Relaxed structures: P-4m2 InGaAs2(100) [zincblende (110)] on Fm-3m GeTe(110)

1 cell of InGaAs2(100) on 1 of GeTe(110), with [010] along [1-10]; the film is strained by +1.8% and +0.3% in the plane and −0.4% along its normal. The learned potential PET-MAD placed the film on the substrate, for up to three pairs of terminations. DFT then relaxed up to 6 Å on each side of the interface, with the rest of the substrate held and the rest of the film rigid, and the same atoms of each slab alone.

The strained slab of P-4m2 InGaAs2(100) [zincblende (110)] alone (12 As, 6 Ga and 6 In atoms), relaxed in r2SCAN+rVV10:
24
Lattice="4.2036 0 0 0 5.9447 0 0 0 38.4" pbc="T T F"
As 2.471 5.598 7.653
Ga 0.37 4.524 8.427
In 2.473 1.125 9.871
As 0.371 2.71 10.059
As 2.472 5.502 12.021
Ga 0.37 4.136 12.095
In 2.469 1.153 14.116
As 0.368 2.734 14.118
Ga 0.368 4.122 16.174
As 2.471 5.48 16.172
In 2.469 1.153 18.228
As 0.368 2.734 18.23
Ga 0.368 4.122 20.286
As 2.471 5.48 20.284
In 2.469 1.153 22.34
As 0.368 2.734 22.342
Ga 0.368 4.122 24.398
As 2.471 5.48 24.396
In 2.471 1.167 26.436
As 0.37 2.765 26.463
As 2.476 5.476 28.523
Ga 0.375 4.118 28.567
In 2.47 1.576 30.12
As 0.37 2.961 30.749

The interface (12 As, 6 Ga, 11 Ge, 6 In and 11 Te atoms), relaxed in r2SCAN+rVV10:
46
Lattice="4.2036 0 0 0 5.9447 0 0 0 60.48" pbc="T T F"
Te 0.003 2.885 7.088
Ge 0.003 0.172 7.381
Ge 2.106 3.04 8.975
Te 2.105 5.878 9.218
Te 0 2.919 11.418
Ge 0.002 0.193 11.501
Te 2.102 0 13.454
Ge 2.102 2.972 13.454
Ge 0 0 15.556
Te 0 2.972 15.556
Te 2.102 0 17.658
Ge 2.102 2.972 17.658
Ge 0 0 19.759
Te 0 2.972 19.759
Te 2.102 0 21.861
Ge 2.102 2.972 21.861
Ge 0.136 0.15 23.925
Te 4.183 2.937 23.94
Ge 2.179 3.102 26.097
Te 2.115 5.917 26.096
Ge 0.227 0.131 28.129
Te 0.01 2.868 28.094
As 1.722 5.641 30.423
In 3.827 4.058 30.706
Ga 1.69 0.941 32.539
As 3.792 2.281 32.591
In 3.798 3.939 34.63
As 1.696 5.52 34.615
Ga 1.693 0.952 36.678
As 3.795 2.31 36.677
In 3.794 3.928 38.733
As 1.693 5.509 38.734
Ga 1.693 0.952 40.79
As 3.795 2.31 40.789
In 3.794 3.928 42.845
As 1.693 5.509 42.846
Ga 1.693 0.952 44.902
As 3.795 2.31 44.901
In 3.794 3.928 46.957
As 1.693 5.509 46.958
Ga 1.696 0.966 48.986
As 3.799 2.336 49.046
As 1.698 5.489 51.021
In 3.802 3.9 51.205
Ga 1.692 1.342 52.665
As 3.796 2.427 53.424

The strained slab of P-4m2 InGaAs2(100) [zincblende (110)] alone (12 As, 6 Ga and 6 In atoms), relaxed in r2SCAN+rVV10:
24
Lattice="4.2036 0 0 0 5.9447 0 0 0 38.4" pbc="T T F"
As 1.681 5.734 7.657
In 3.782 4.353 8.278
Ga 1.682 0.939 9.836
As 3.784 2.306 9.868
As 1.681 5.537 11.942
In 3.783 3.941 11.955
Ga 1.68 0.956 14.004
As 3.782 2.314 14.002
In 3.781 3.932 16.058
As 1.68 5.512 16.059
Ga 1.68 0.956 18.116
As 3.782 2.314 18.114
In 3.781 3.932 20.17
As 1.68 5.512 20.172
Ga 1.68 0.956 22.228
As 3.782 2.314 22.226
In 3.781 3.932 24.282
As 1.68 5.512 24.284
Ga 1.683 0.97 26.311
As 3.786 2.34 26.372
As 1.685 5.492 28.346
In 3.788 3.903 28.53
Ga 1.679 1.345 29.99
As 3.783 2.43 30.749
